Relaxed point defects in La4As8Au2Cu (P1)

Each is one defect in a periodic cell, named by the atoms that it adds and removes. Nearby atoms may have rearranged, and its site needn't be the most stable one. Unless it was free, the lattice is the bulk crystal's, which may come from another functional.

One La vacancy (As32Au8Cu4La15), relaxed in r2SCAN:
59
Lattice="-11.7411 0.0023 0.0022 -5.6902 -0.0271 -10.2905 -5.8682 -11.6808 -0.0315" pbc="T T T"
As -21.611 -10.447 -10.314
As -19.174 -10.026 -10.276
As -13.276 -10.044 -10.266
As -19.175 -7.553 -10.267
As -13.274 -7.542 -10.254
As -19.102 -4.209 -10.276
As -13.23 -4.189 -10.251
As -13.239 -1.688 -10.257
As -7.379 -1.708 -10.264
La -17.521 -11.699 -7.918
La -17.491 -5.874 -7.91
La -11.637 -5.871 -7.828
La -5.771 -0.032 -7.825
La -14.573 -8.809 -7.715
La -8.718 -8.794 -7.687
La -14.572 -2.955 -7.695
La -8.707 -2.97 -7.736
As -17.494 -8.764 -6.825
As -11.639 -8.766 -6.837
As -5.761 -2.951 -6.793
As -11.627 -2.914 -6.79
As -8.771 -0.086 -6.754
As -14.618 -5.909 -6.722
As -8.749 -5.886 -6.667
As -14.637 -0.061 -6.653
Au -16.137 -10.31 -5.204
Cu -16.123 -7.259 -5.179
Au -7.112 -7.286 -5.195
Au -7.225 -1.501 -5.179
Au -10.276 -10.172 -5.12
Au -13.015 -7.363 -5.115
Au -16.087 -4.408 -5.143
Au -10.237 -4.348 -5.148
Au -13.034 -1.458 -5.135
Cu -10.228 -1.455 -5.136
Cu -4.347 -1.534 -5.146
Cu -10.27 -7.355 -5.038
As -14.718 -8.706 -3.735
As -8.703 -8.697 -3.713
As -11.598 -5.871 -3.584
As -14.597 -2.909 -3.578
As -8.757 -2.856 -3.552
As -5.734 -0.094 -3.621
As -5.756 -5.855 -3.471
As -11.618 -0.026 -3.445
La -14.496 -11.572 -2.617
La -8.738 -11.625 -2.643
La -14.523 -5.896 -2.594
La -8.709 -5.833 -2.607
La -5.8 -8.751 -2.46
La -5.772 -2.925 -2.455
La -11.643 -2.906 -2.441
As -10.043 -10.442 -0.095
As -10.035 -7.071 -0.124
As -4.137 -4.611 -0.052
As -4.144 -1.256 -0.053
As -4.185 -7.102 -0.024
As -9.995 -4.579 -0.025
As -10.009 -1.233 -0.049
